Relaxed point defects in Ti2CN (P4/mmm)

Each is one defect in a periodic cell, named by the atoms that it adds and removes. Nearby atoms may have rearranged, and its site needn't be the most stable one. Unless it was free, the lattice is the bulk crystal's, which may come from another functional.

Co in place of one Ti atom (C18CoN18Ti35, net moment 2.5 μB), relaxed in r2SCAN:
72
Lattice="-3.0246 -3.0246 8.5501 6.0492 -6.0492 4.2751 3.0246 9.0738 0" pbc="T T T"
Co 0 0 0
N 1.512 4.537 0
C 3.025 -3.025 2.138
Ti 1.494 -1.495 2.094
C 3.013 0.001 2.126
Ti 1.505 1.504 2.101
Ti 4.537 1.512 2.138
C 3.027 3.029 2.141
Ti 1.512 4.537 2.122
C 3.023 6.06 2.129
C -0.002 0.002 2.157
Ti 4.548 4.549 2.151
N 4.483 -4.49 4.276
Ti 6.046 -3.055 4.276
Ti 2.998 -2.983 4.277
N -1.512 -1.512 4.275
N 1.498 -1.511 4.272
N 4.532 -1.522 4.272
Ti 0.017 0.003 4.271
Ti 3.006 -0.001 4.268
Ti 6.007 -0.026 4.27
N 1.506 1.522 4.271
N 4.539 1.515 4.272
N 7.511 1.459 4.274
Ti 0 3.025 4.275
Ti 3.026 3.014 4.273
Ti 6.081 3.026 4.278
N 1.517 4.537 4.276
N 4.531 4.538 4.275
Ti 3.01 6.067 4.276
Ti 1.512 -4.537 6.413
Ti 4.548 -4.547 6.387
C -0.009 -3.023 6.421
C 3.02 -3.022 6.417
C 6.047 -3.033 6.405
Ti 1.503 -1.502 6.433
Ti 4.526 -1.521 6.407
C 0.002 0.005 6.41
C 3.025 0 6.413
C 6.047 -0.005 6.415
Ti 1.523 1.521 6.418
Ti 4.546 1.502 6.392
Ti 7.571 1.522 6.375
C 0.002 3.033 6.42
C 3.03 3.022 6.408
C 6.058 3.023 6.405
Ti 1.501 4.547 6.438
Ti -1.522 -1.522 6.45
Ti 3.039 -6.067 8.549
N 4.532 -4.537 8.549
Ti -0.032 -3.026 8.547
Ti 3.051 2.983 8.548
Ti 0.003 3.055 8.549
N 1.566 4.49 8.549
N 1.518 -4.538 8.55
Ti 3.024 -3.014 8.553
N -1.462 -1.459 8.551
N 1.51 -1.515 8.553
N 4.543 -1.522 8.554
Ti 0.042 0.026 8.555
Ti 3.043 0.001 8.557
Ti 6.032 -0.003 8.555
N 1.518 1.522 8.554
N 4.551 1.511 8.553
C 3.026 -6.06 10.696
Ti 1.501 -4.549 10.674
Ti 4.538 -4.537 10.703
C 3.022 -3.029 10.684
Ti 4.545 -1.504 10.724
C 3.036 -0.001 10.699
C 6.051 -0.002 10.668
Ti 4.555 1.495 10.731
